Relaxed structures from a DFT study of the aqueous cleavage of the Si-O bond of Si(OSiH3)2F-OSiH3 (a cluster model of SiO2) by water (helped by H2SO4); 3 further explicit waters, its parts already together

They can include metastable forms and fragments. Learned potentials proposed many of the starting structures.

The reactants' complex (1 F, 19 H, 11 O, 1 S and 4 Si atoms, singlet), relaxed in B3LYP-D4 in a continuum of water:
36
pbc="F F F"
F 3.987 0.483 0.633
Si 2.487 0.37 0.055
O 2.308 -1.104 -0.523
Si 2.523 -2.72 -0.764
O 2.37 1.529 -1.041
Si 1.568 2.468 -2.14
O 1.501 0.612 1.33
Si 1.104 1.815 2.421
O -2.661 0.011 1.742
O -0.671 -2.065 -1.004
S -0.945 -0.78 -1.908
O -0.256 -1.066 -3.151
O -2.401 -0.692 -2.066
O -0.403 0.362 -1.168
O -2.033 1.982 0.261
O -4.115 -1.145 0.006
O -0.453 -1.399 1.55
H 3.962 -3.033 -0.585
H 1.728 -3.479 0.225
H 2.109 -3.057 -2.141
H 2.531 3.517 -2.554
H 1.181 1.673 -3.322
H 0.394 3.111 -1.514
H 0.61 2.996 1.678
H 0.047 1.261 3.29
H 2.305 2.17 3.208
H -1.817 -0.54 1.776
H -2.408 0.875 1.235
H -1.55 2.739 0.626
H -4.218 -2.1 0.143
H -0.632 -1.835 -0.026
H -1.393 1.498 -0.318
H -3.53 -1.05 -0.787
H -3.295 -0.497 1.096
H -0.253 -2.119 2.17
H 0.319 -0.793 1.566

The products' complex (1 F, 19 H, 11 O, 1 S and 4 Si atoms, singlet), relaxed in B3LYP-D4 in a continuum of water:
36
pbc="F F F"
F -0.595 3.055 -2.032
Si -0.624 1.878 -0.943
O -1.882 2.109 0.027
Si -3.463 1.903 0.465
O 0.753 1.996 -0.09
Si 1.269 2.458 1.43
O -0.227 -0.639 1.555
Si -1.015 -0.487 3.014
O 2.095 -1.475 0.772
O -1.248 -4.301 -1.184
S -0.366 -3.156 -1.207
O -0.022 -2.935 -2.722
O 0.908 -3.387 -0.503
O -1.007 -1.911 -0.73
O -0.709 0.531 -1.828
O 1.32 -0.821 -3.203
O 2.82 0.178 -1.049
H -3.752 0.455 0.58
H -4.334 2.514 -0.565
H -3.66 2.575 1.766
H 1.854 3.814 1.328
H 2.295 1.488 1.863
H 0.123 2.466 2.363
H -2.055 0.565 2.936
H -1.646 -1.774 3.393
H 0.023 -0.1 3.993
H 1.696 -2.253 0.254
H 1.291 -1.046 1.214
H -0.657 -1.118 0.805
H 3.736 0.5 -1.049
H 2.447 -0.809 0.074
H -0.846 -0.358 -1.41
H 0.573 -2.099 -2.888
H 2.018 -0.621 -2.542
H 0.631 -0.156 -2.992
H 2.254 0.961 -0.896

An intermediate (1 F, 19 H, 11 O, 1 S and 4 Si atoms, singlet), relaxed in B3LYP-D4 in a continuum of water:
36
pbc="F F F"
F -2.646 1.42 1.054
Si -1.124 0.675 0.953
O -1.174 0.546 -0.71
Si -1.047 1.596 -1.992
O -1.603 -0.67 1.759
Si -3.036 -1.315 2.265
O -0.343 1.964 1.605
Si -0.757 3.461 2.168
O 0.616 -0.153 0.936
O 0.54 -1.678 -2.566
S -0.18 -2.578 -1.652
O -1.644 -1.977 -1.5
O 0.423 -2.552 -0.307
O -0.397 -3.908 -2.168
O 2.899 -0.769 -1.848
O 3.257 -2.63 -0.157
O 2.514 1.308 -0.322
H 0.376 1.944 -2.211
H -1.818 2.827 -1.705
H -1.594 0.9 -3.175
H -2.741 -2.676 2.768
H -3.619 -0.501 3.357
H -3.998 -1.4 1.14
H -1.692 3.351 3.312
H -1.377 4.27 1.092
H 0.497 4.111 2.614
H 0.627 -1.046 0.506
H 3.288 1.583 0.198
H 1.326 0.394 0.509
H -1.585 -1.026 -1.206
H 3.165 -1.495 -1.155
H 1.986 -1.053 -2.173
H 3.602 -2.336 0.702
H 2.299 -2.786 -0.015
H 2.183 2.113 -0.754
H 2.777 0.087 -1.32

An intermediate (1 F, 19 H, 11 O, 1 S and 4 Si atoms, singlet), relaxed in B3LYP-D4 in a continuum of water:
36
pbc="F F F"
F -0.559 3.001 -0.216
Si -0.61 1.433 0.387
O -1.813 1.731 1.463
Si -2.759 2.997 1.946
O -0.955 0.732 -1.068
Si -2.307 0.138 -1.825
O -0.622 -0.36 1.144
Si -1.154 -0.766 2.699
O 2.747 -0.421 0.87
O 0.558 -4.576 -0.723
S 0.787 -3.153 -0.633
O 1.354 -2.75 -2.052
O 1.805 -2.791 0.364
O -0.44 -2.36 -0.444
O 0.984 1.462 0.872
O 1.316 -0.171 -2.497
O 3.758 0.279 -1.339
H -3.642 2.485 3.018
H -3.577 3.487 0.812
H -1.921 4.101 2.472
H -3.149 1.271 -2.277
H -3.082 -0.707 -0.889
H -1.847 -0.65 -2.988
H -0.556 0.195 3.644
H -2.629 -0.756 2.767
H -0.641 -2.133 2.933
H 2.327 -1.325 0.704
H 2.002 0.267 0.946
H -0.483 -1.129 0.495
H 2.94 0.169 -1.883
H 3.247 -0.167 -0.007
H 1.451 2.291 0.68
H 1.33 -1.747 -2.211
H 0.563 0.239 -2.018
H 1.17 0.025 -3.436
H 4.407 -0.34 -1.709

An intermediate (1 F, 19 H, 11 O, 1 S and 4 Si atoms, singlet), relaxed in B3LYP-D4 in a continuum of water:
36
pbc="F F F"
F 1.056 1.477 -1.699
Si 0.94 0.275 -0.538
O 2.527 -0.128 -0.613
Si 3.89 0.336 -1.432
O -0.214 -0.581 -1.359
Si -0.198 -1.983 -2.259
O 0.841 -0.979 0.86
Si 2.173 -1.676 1.652
O 0.359 1.413 0.573
O -2.866 0.177 -1.297
S -3.567 0.895 -0.051
O -3.024 0.243 1.152
O -3.212 2.31 -0.114
O -4.973 0.636 -0.269
O -1.398 -1.926 1.449
O -0.776 3.512 -0.087
O -0.884 1.049 2.684
H 4.186 1.763 -1.167
H 3.708 0.118 -2.886
H 4.992 -0.512 -0.926
H -1.589 -2.232 -2.686
H 0.687 -1.798 -3.432
H 0.303 -3.1 -1.426
H 2.894 -2.595 0.751
H 1.562 -2.431 2.767
H 3.045 -0.603 2.165
H -0.111 -1.372 1.092
H -0.043 2.342 0.238
H -1.889 0.051 -1.193
H -0.087 1.186 1.508
H -1.639 -2.697 0.912
H -2.086 -1.242 1.274
H -0.552 3.842 -0.971
H -1.694 3.15 -0.156
H -1.748 0.804 2.278
H -0.614 0.276 3.206
